Relaxed structures from a DFT study of Al on Hf's site next to a vacancy of O in HfZrO4 (Pc)

They can include metastable forms and reference structures, such as a clean host or a free molecule. Learned potentials proposed many of the starting structures, and made any amorphous part.

A periodic cell (AlHf23O95Zr24, charge -1), relaxed in DD-r2SCAN (20.5% exact exchange):
143
Lattice="-5.2573 -10.0683 5.0593 -5.2122 5.0342 -10.1186 5.2723 -5.0342 -10.1186" pbc="T T T"
Zr -0.11 -1.233 -17.641
O -1.352 0.126 -16.402
O -0.655 -2.361 -15.873
O -3.273 -2.904 -15.85
Hf -2.422 -6.159 -15.259
Hf -2.364 -1.245 -15.158
Al 0.368 -3.721 -15.036
O -1.086 -4.763 -14.161
O -3.788 -5.205 -13.922
O -3.774 -0.202 -13.925
O -1.141 0.166 -13.902
O -4.505 -7.888 -13.365
O -1.877 -7.144 -13.357
O -4.521 -2.862 -13.371
O 0.728 -2.863 -13.386
O -1.899 -2.136 -13.318
Zr -0.122 -6.132 -12.762
Zr -2.737 -3.849 -12.689
Zr -2.727 -8.848 -12.643
Zr -5.358 -6.206 -12.642
Zr 2.51 -3.852 -12.64
Zr -0.098 -1.194 -12.625
Zr -2.735 1.158 -12.648
O -1.35 -4.828 -11.464
O -3.994 -10.243 -11.359
O -1.374 -9.873 -11.37
O -3.985 -5.214 -11.381
O 1.254 -5.223 -11.395
O 3.878 -4.852 -11.355
O -3.99 -0.194 -11.365
O -1.372 0.193 -11.356
O -0.677 -7.195 -10.851
O -5.933 -2.193 -10.857
O -3.309 -7.878 -10.821
O -5.936 -7.237 -10.841
O -3.298 -2.856 -10.83
O 1.93 -2.842 -10.838
O -0.676 -2.172 -10.804
O -3.311 2.183 -10.847
Hf -2.4 -6.193 -10.155
Hf -2.427 -11.226 -10.107
Hf -5.04 -8.901 -10.102
Hf 0.194 -8.866 -10.109
Hf 2.836 -6.216 -10.095
Hf -5.038 -3.851 -10.101
Hf 0.214 -3.867 -10.131
Hf -2.422 -1.165 -10.097
Hf -5.029 1.161 -10.103
O -3.795 -5.238 -8.865
O 1.446 -5.214 -8.867
O -6.412 -4.887 -8.858
O -1.182 -4.846 -8.899
O -3.787 -10.242 -8.841
O -1.173 -9.874 -8.849
O 4.077 -4.86 -8.825
O -3.79 -0.177 -8.822
O -6.414 0.22 -8.782
O -1.172 0.182 -8.832
O -7.14 -2.228 -8.384
O -4.506 2.208 -8.366
O -1.901 -12.221 -8.297
O -4.534 -7.908 -8.296
O 0.694 -7.912 -8.289
O -7.144 -7.22 -8.313
O -1.915 -7.189 -8.327
O 3.334 -7.197 -8.288
O -4.548 -2.892 -8.308
O 0.719 -2.878 -8.303
O -1.907 -2.172 -8.308
Zr -0.137 -11.246 -7.585
Zr 2.524 -8.955 -7.564
Zr -2.752 -8.874 -7.577
Zr -5.377 -6.218 -7.573
Zr -0.134 -6.216 -7.601
Zr -7.996 -3.852 -7.583
Zr -2.782 -3.852 -7.607
Zr 2.497 -3.875 -7.572
Zr -0.153 -1.195 -7.572
Zr -5.412 -1.147 -7.491
Zr -2.833 1.203 -7.508
O -4.004 -10.246 -6.3
O 1.208 -10.249 -6.307
O -1.393 -9.879 -6.308
O -9.252 -5.235 -6.301
O -4.008 -5.199 -6.31
O 1.241 -5.244 -6.323
O -6.632 -4.848 -6.306
O -1.394 -4.837 -6.326
O -4.275 0.037 -6.257
O -1.464 0.154 -6.291
O -0.706 -12.252 -5.761
O -3.33 -7.871 -5.769
O -0.705 -7.208 -5.778
O -8.58 -2.853 -5.794
O 1.921 -2.863 -5.773
O -3.37 -2.778 -5.826
O -5.947 -7.211 -5.749
O -5.975 -2.169 -5.744
O -0.707 -2.19 -5.75
O -3.349 2.21 -5.704
Hf 0.174 -8.893 -5.058
Hf -2.437 -6.194 -5.059
Hf -5.065 -3.851 -5.053
Hf 0.194 -3.88 -5.065
Hf 0.191 -13.938 -5.04
Hf -2.434 -11.239 -5.048
Hf -5.07 -8.903 -5.039
Hf -7.692 -6.212 -5.035
Hf -2.46 -1.173 -5.012
O -3.813 -10.252 -3.785
O -1.197 -9.882 -3.791
O -9.038 -5.191 -3.783
O -3.813 -5.198 -3.798
O -6.428 -4.834 -3.789
O -1.194 -4.844 -3.792
O -3.792 -0.129 -3.812
O -1.177 0.181 -3.777
O -1.927 -7.195 -3.258
O 0.703 -2.882 -3.256
O -4.515 -2.828 -3.278
O -1.922 -12.242 -3.247
O -4.544 -7.894 -3.248
O -7.181 -7.194 -3.219
O -1.921 -2.162 -3.245
Zr -2.779 -8.885 -2.52
Zr -5.404 -6.21 -2.515
Zr -0.15 -6.213 -2.525
Zr -2.777 -3.853 -2.503
Zr -0.137 -1.192 -2.512
O -1.415 -9.891 -1.251
O -4.033 -5.207 -1.257
O -4.05 -10.247 -1.247
O -1.398 -4.852 -1.229
O -3.356 -7.875 -0.723
O -5.971 -7.227 -0.713
O -3.328 -2.858 -0.694
O -0.72 -2.202 -0.719
Hf -2.449 -11.247 0.009
Hf -5.085 -8.897 0.015
Hf -2.45 -6.222 0.015
O -3.822 -10.259 1.268
O -3.826 -5.237 1.264
O -4.565 -7.908 1.801

A periodic cell (AlHf23O95Zr24, charge +1), relaxed in r2SCAN:
143
Lattice="-5.2808 -10.1022 5.078 -5.2348 5.0511 -10.1561 5.2962 -5.0511 -10.1561" pbc="T T T"
Zr -0.033 -1.092 -17.917
O -1.468 -4.948 -16.607
O -1.341 -0.147 -16.455
O -3.187 -2.833 -15.965
O 1.637 -2.83 -15.851
Hf -2.366 -6.185 -15.251
Hf -2.595 -1.114 -15.123
Al 0.608 -4.09 -14.873
O -0.942 -4.866 -14.117
O -3.714 -5.187 -13.963
O -1.201 0.192 -13.953
O -3.844 -0.146 -13.897
O -4.471 -2.814 -13.467
O -1.827 -2.202 -13.525
O -4.503 -7.903 -13.446
O -1.876 -7.177 -13.404
O 0.749 -2.928 -13.378
Zr -2.72 -8.871 -12.677
Zr -5.371 -6.24 -12.68
Zr -0.079 -6.225 -12.69
Zr -2.706 -3.846 -12.697
Zr -0.105 -1.217 -12.68
Zr 2.584 -3.83 -12.591
Zr -2.742 1.219 -12.642
O -1.368 -4.871 -11.456
O -4.036 -10.294 -11.431
O -1.407 -9.936 -11.403
O -4.011 -5.239 -11.409
O 3.903 -4.885 -11.366
O -4.021 -0.193 -11.359
O -1.383 0.168 -11.396
O 1.261 -5.239 -11.349
O -3.336 -7.915 -10.86
O -5.998 -7.347 -10.928
O -0.706 -7.258 -10.882
O -3.318 -2.845 -10.904
O -5.982 -2.226 -10.902
O -0.705 -2.208 -10.871
O -3.327 2.206 -10.857
O 1.943 -2.84 -10.825
Hf -2.475 -11.304 -10.151
Hf 0.183 -8.932 -10.153
Hf -2.425 -6.226 -10.166
Hf -5.068 -8.958 -10.13
Hf 2.826 -6.245 -10.122
Hf -5.051 -3.869 -10.141
Hf 0.214 -3.869 -10.131
Hf -2.436 -1.162 -10.12
Hf -5.071 1.174 -10.137
O -3.839 -10.314 -8.884
O -1.207 -9.919 -8.896
O -3.804 -5.245 -8.889
O -6.421 -4.884 -8.893
O -1.174 -4.869 -8.907
O 4.101 -4.798 -8.876
O -6.439 0.181 -8.92
O -1.179 0.19 -8.87
O 1.479 -5.234 -8.831
O -3.801 -0.165 -8.801
O -1.921 -12.272 -8.358
O -4.558 -7.946 -8.353
O 0.709 -7.922 -8.354
O -4.535 -2.86 -8.358
O -7.16 -2.186 -8.379
O -7.173 -7.217 -8.331
O -1.924 -7.219 -8.339
O 3.405 -7.213 -8.306
O 0.742 -2.884 -8.307
O -1.896 -2.183 -8.342
O -4.568 2.192 -8.337
Zr -0.133 -11.264 -7.621
Zr -2.77 -8.92 -7.609
Zr 2.505 -8.93 -7.642
Zr -5.386 -6.237 -7.609
Zr -0.14 -6.233 -7.614
Zr -2.775 -3.868 -7.618
Zr 2.506 -3.858 -7.567
Zr -8.01 -3.85 -7.612
Zr -0.142 -1.17 -7.613
Zr -5.401 -1.144 -7.553
Zr -2.844 1.204 -7.511
O -4.027 -10.297 -6.324
O 1.197 -10.253 -6.331
O -1.403 -9.903 -6.33
O -9.275 -5.223 -6.325
O -4.026 -5.244 -6.334
O 1.19 -5.216 -6.287
O -6.65 -4.876 -6.335
O -1.409 -4.863 -6.335
O -1.434 0.179 -6.305
O -4.083 -0.171 -6.174
O -0.736 -12.305 -5.832
O -3.342 -7.909 -5.796
O -5.979 -7.257 -5.778
O -0.678 -7.241 -5.793
O -3.331 -2.866 -5.795
O -8.603 -2.817 -5.814
O -5.979 -2.236 -5.809
O -0.695 -2.183 -5.79
O 1.95 -2.902 -5.747
Hf 0.218 -13.929 -5.104
Hf -2.435 -11.252 -5.059
Hf -5.082 -8.938 -5.063
Hf 0.21 -8.915 -5.071
Hf -7.694 -6.225 -5.075
Hf -2.447 -6.231 -5.079
Hf -5.071 -3.888 -5.078
Hf 0.143 -3.85 -5.051
Hf -2.428 -1.209 -5.048
O -3.812 -10.28 -3.794
O -1.142 -9.919 -3.809
O -3.831 -5.257 -3.809
O -9.081 -5.204 -3.826
O -6.458 -4.863 -3.802
O -1.208 -4.877 -3.804
O -1.146 0.173 -3.773
O -3.693 -0.187 -3.703
O -1.93 -12.27 -3.255
O -4.576 -7.937 -3.255
O -1.922 -7.244 -3.275
O -4.548 -2.872 -3.28
O -1.9 -2.206 -3.254
O -7.25 -7.219 -3.223
O 0.709 -2.865 -3.248
Zr -2.784 -8.913 -2.51
Zr -5.44 -6.251 -2.525
Zr -0.175 -6.239 -2.506
Zr -2.794 -3.883 -2.534
Zr -0.13 -1.183 -2.507
O -4.075 -5.244 -1.254
O -1.423 -4.871 -1.258
O -4.052 -10.306 -1.238
O -1.414 -9.947 -1.248
O -3.391 -7.9 -0.724
O -6.099 -7.312 -0.73
O -3.356 -2.863 -0.702
O -0.715 -2.187 -0.673
Hf -2.463 -11.281 0.015
Hf -5.099 -8.941 0.023
Hf -2.463 -6.233 0.009
O -3.814 -10.28 1.277
O -3.857 -5.25 1.26
O -4.579 -7.92 1.81

A periodic cell (AlHf23O95Zr24, net moment 1 μB), relaxed in r2SCAN:
143
Lattice="-5.2808 -10.1022 5.078 -5.2348 5.0511 -10.1561 5.2962 -5.0511 -10.1561" pbc="T T T"
Zr -0.106 -1.228 -17.711
O -1.359 0.133 -16.461
O -0.669 -2.373 -15.948
Hf -2.459 -6.237 -15.237
Hf -2.369 -1.238 -15.218
Al 0.372 -3.724 -15.106
O -1.098 -4.792 -14.262
O -3.808 -5.229 -13.965
O -3.782 -0.206 -13.97
O -1.14 0.169 -13.954
O -4.526 -7.916 -13.416
O -1.902 -7.163 -13.414
O -4.547 -2.873 -13.428
O 0.726 -2.878 -13.44
O -1.903 -2.147 -13.383
Zr -0.109 -6.139 -12.825
Zr -2.749 -8.898 -12.686
Zr -5.392 -6.233 -12.688
Zr 2.526 -3.862 -12.703
Zr -2.752 -3.849 -12.733
Zr -0.091 -1.195 -12.676
Zr -2.744 1.165 -12.692
O 1.263 -5.242 -11.452
O -1.352 -4.843 -11.52
O -4.013 -10.278 -11.398
O -1.383 -9.908 -11.407
O -4 -5.239 -11.424
O 3.895 -4.861 -11.399
O -4.012 -0.189 -11.396
O -1.376 0.194 -11.396
O -3.322 -7.904 -10.86
O -5.961 -7.259 -10.873
O -0.68 -7.222 -10.908
O -3.315 -2.86 -10.887
O 1.945 -2.851 -10.882
O -5.958 -2.2 -10.867
O -3.331 2.192 -10.88
O -0.679 -2.182 -10.85
Hf 0.184 -8.902 -10.17
Hf -2.403 -6.218 -10.204
Hf 2.844 -6.224 -10.156
Hf -5.055 -3.885 -10.162
Hf 0.221 -3.874 -10.179
Hf -2.432 -11.264 -10.142
Hf -5.059 -8.927 -10.138
Hf -2.425 -1.169 -10.141
Hf -5.057 1.171 -10.131
O -3.795 -10.278 -8.872
O -1.168 -9.901 -8.88
O -3.804 -5.256 -8.9
O 1.449 -5.237 -8.907
O -6.434 -4.88 -8.884
O -1.183 -4.856 -8.937
O 4.092 -4.872 -8.861
O -1.175 0.186 -8.864
O -3.804 -0.198 -8.849
O -6.443 0.226 -8.757
O -1.909 -7.213 -8.368
O -4.548 -2.895 -8.368
O -7.179 -2.191 -8.355
O -1.914 -2.185 -8.35
O -4.533 2.221 -8.403
O -1.902 -12.259 -8.328
O -4.55 -7.933 -8.326
O 0.713 -7.935 -8.326
O -7.174 -7.235 -8.34
O 3.334 -7.204 -8.333
O 0.719 -2.89 -8.342
Zr -0.13 -11.282 -7.613
Zr -2.759 -8.901 -7.607
Zr 2.474 -8.902 -7.628
Zr -5.396 -6.236 -7.6
Zr -0.142 -6.218 -7.629
Zr -8.028 -3.875 -7.608
Zr -2.776 -3.875 -7.643
Zr 2.505 -3.887 -7.607
Zr -5.38 -1.205 -7.572
Zr -0.155 -1.199 -7.604
Zr -2.858 1.209 -7.529
O -4.016 -10.28 -6.32
O 1.262 -10.296 -6.329
O -1.383 -9.91 -6.328
O -9.291 -5.252 -6.319
O 1.246 -5.261 -6.343
O -4.026 -5.204 -6.33
O -6.66 -4.859 -6.321
O -1.4 -4.857 -6.344
O -4.398 0.093 -6.323
O -1.498 0.138 -6.307
O -3.409 -2.755 -5.879
O -0.697 -12.289 -5.777
O 1.941 -7.956 -5.774
O -3.342 -7.892 -5.789
O -5.972 -7.235 -5.765
O -0.706 -7.238 -5.798
O -8.612 -2.882 -5.788
O 1.931 -2.867 -5.793
O -6.014 -2.151 -5.788
O -0.709 -2.214 -5.769
O -3.361 2.22 -5.718
Hf 0.182 -13.991 -5.059
Hf -2.442 -11.275 -5.07
Hf -5.09 -8.935 -5.059
Hf 0.175 -8.928 -5.079
Hf -7.724 -6.236 -5.053
Hf -2.445 -6.221 -5.07
Hf -5.089 -3.856 -5.078
Hf 0.205 -3.897 -5.076
Hf -2.445 -1.205 -5.013
O -3.804 -0.126 -3.859
O -3.826 -10.291 -3.797
O -1.201 -9.909 -3.803
O -9.083 -5.216 -3.794
O -3.83 -5.208 -3.817
O -1.192 -4.858 -3.792
O -6.457 -4.839 -3.801
O -1.168 0.18 -3.785
O -1.935 -12.281 -3.261
O -4.565 -7.922 -3.26
O -1.941 -7.214 -3.258
O 0.71 -2.891 -3.269
O -4.539 -2.828 -3.302
O -7.222 -7.215 -3.228
O -1.926 -2.176 -3.249
Zr -2.794 -8.916 -2.529
Zr -5.431 -6.236 -2.533
Zr -0.148 -6.235 -2.522
Zr -2.789 -3.876 -2.505
Zr -0.125 -1.198 -2.518
O -4.059 -5.228 -1.262
O -4.08 -10.277 -1.245
O -1.423 -9.924 -1.249
O -1.415 -4.869 -1.203
O -3.362 -7.901 -0.707
O -5.996 -7.257 -0.716
O -3.349 -2.865 -0.694
O -0.727 -2.21 -0.717
Hf -2.461 -11.287 0.012
Hf -5.106 -8.924 0.018
Hf -2.466 -6.245 0.029
O -3.831 -10.295 1.278
O -3.846 -5.236 1.265
O -4.575 -7.931 1.812

A periodic cell (AlHf23O95Zr24, charge -1), relaxed in r2SCAN:
143
Lattice="-5.2808 -10.1022 5.078 -5.2348 5.0511 -10.1561 5.2962 -5.0511 -10.1561" pbc="T T T"
Zr -0.108 -1.235 -17.709
O -1.361 0.129 -16.459
O -3.286 -2.913 -15.905
O -0.66 -2.368 -15.933
Hf -2.436 -6.183 -15.316
Hf -2.371 -1.249 -15.218
Al 0.368 -3.731 -15.096
O -1.09 -4.777 -14.22
O -3.802 -5.227 -13.973
O -3.785 -0.206 -13.976
O -1.141 0.169 -13.952
O -4.528 -7.916 -13.416
O -1.889 -7.165 -13.406
O -4.544 -2.875 -13.422
O 0.728 -2.875 -13.436
O -1.908 -2.142 -13.37
Zr -0.122 -6.151 -12.817
Zr -2.739 -8.877 -12.691
Zr -5.381 -6.226 -12.691
Zr -2.747 -3.863 -12.741
Zr 2.524 -3.866 -12.69
Zr -0.096 -1.198 -12.673
Zr -2.745 1.161 -12.697
O -1.357 -4.844 -11.507
O -4.015 -10.276 -11.397
O -1.382 -9.905 -11.408
O -4.004 -5.232 -11.42
O 1.258 -5.243 -11.438
O 3.893 -4.868 -11.393
O -4.01 -0.196 -11.403
O -1.381 0.194 -11.393
O -3.324 -7.901 -10.858
O -5.961 -7.263 -10.879
O -0.68 -7.222 -10.888
O -3.311 -2.862 -10.87
O 1.94 -2.85 -10.876
O -5.959 -2.203 -10.893
O -3.326 2.193 -10.886
O -0.678 -2.182 -10.842
Hf -2.407 -6.214 -10.197
Hf 0.217 -3.88 -10.174
Hf -2.436 -11.261 -10.147
Hf -5.061 -8.931 -10.142
Hf 0.196 -8.895 -10.149
Hf 2.851 -6.237 -10.135
Hf -5.057 -3.865 -10.142
Hf -2.431 -1.17 -10.136
Hf -5.05 1.164 -10.14
O -3.798 -10.279 -8.872
O -1.172 -9.904 -8.881
O -3.807 -5.261 -8.898
O 1.456 -5.233 -8.903
O -6.435 -4.902 -8.891
O -1.183 -4.859 -8.934
O 4.1 -4.873 -8.857
O -3.8 -0.181 -8.854
O -1.171 0.186 -8.862
O -6.437 0.225 -8.807
O -1.927 -7.211 -8.359
O -7.176 -2.231 -8.412
O -4.53 2.216 -8.4
O -1.912 -12.261 -8.329
O -4.558 -7.937 -8.326
O 0.694 -7.942 -8.318
O -7.179 -7.243 -8.344
O 3.344 -7.216 -8.32
O -4.571 -2.906 -8.342
O 0.719 -2.89 -8.336
O -1.918 -2.178 -8.34
Zr -0.136 -11.284 -7.616
Zr 2.535 -8.982 -7.598
Zr -2.762 -8.902 -7.607
Zr -5.399 -6.239 -7.604
Zr -0.133 -6.236 -7.634
Zr -8.03 -3.866 -7.613
Zr -2.794 -3.866 -7.641
Zr 2.51 -3.888 -7.604
Zr -0.152 -1.2 -7.602
Zr -5.429 -1.154 -7.518
Zr -2.846 1.208 -7.537
O -4.024 -10.281 -6.319
O 1.215 -10.288 -6.327
O -1.4 -9.912 -6.328
O -9.296 -5.254 -6.32
O 1.244 -5.264 -6.344
O -4.028 -5.215 -6.33
O -6.664 -4.864 -6.325
O -1.403 -4.853 -6.347
O -4.318 0.056 -6.284
O -1.478 0.151 -6.309
O -3.389 -2.779 -5.852
O -0.708 -12.296 -5.78
O -3.344 -7.894 -5.788
O -5.972 -7.237 -5.768
O -0.707 -7.235 -5.797
O -8.617 -2.863 -5.812
O 1.93 -2.87 -5.793
O -6.003 -2.177 -5.76
O -0.708 -2.203 -5.768
O -3.364 2.225 -5.724
Hf 0.193 -13.986 -5.061
Hf -2.443 -11.277 -5.069
Hf -5.091 -8.933 -5.059
Hf 0.177 -8.923 -5.081
Hf -7.725 -6.233 -5.056
Hf -2.446 -6.216 -5.08
Hf -5.087 -3.863 -5.074
Hf 0.198 -3.896 -5.086
Hf -2.462 -1.184 -5.027
O -3.824 -10.29 -3.798
O -1.198 -9.911 -3.805
O -9.073 -5.21 -3.797
O -3.825 -5.218 -3.812
O -1.194 -4.857 -3.804
O -6.451 -4.846 -3.802
O -3.803 -0.132 -3.834
O -1.174 0.183 -3.788
O -1.934 -12.281 -3.259
O -4.568 -7.923 -3.26
O -1.94 -7.216 -3.269
O 0.704 -2.895 -3.269
O -4.536 -2.839 -3.292
O -1.931 -2.17 -3.255
O -7.217 -7.216 -3.232
Zr -2.791 -8.915 -2.531
Zr -5.427 -6.231 -2.528
Zr -0.149 -6.234 -2.535
Zr -2.789 -3.869 -2.512
Zr -0.132 -1.198 -2.521
O -1.425 -9.925 -1.252
O -4.055 -5.225 -1.258
O -4.073 -10.281 -1.248
O -1.408 -4.869 -1.227
O -3.37 -7.899 -0.723
O -5.998 -7.254 -0.714
O -3.344 -2.865 -0.693
O -0.723 -2.213 -0.719
Hf -2.459 -11.286 0.007
Hf -5.107 -8.927 0.013
Hf -2.46 -6.245 0.014
O -3.834 -10.296 1.273
O -3.839 -5.257 1.268
O -4.588 -7.937 1.807
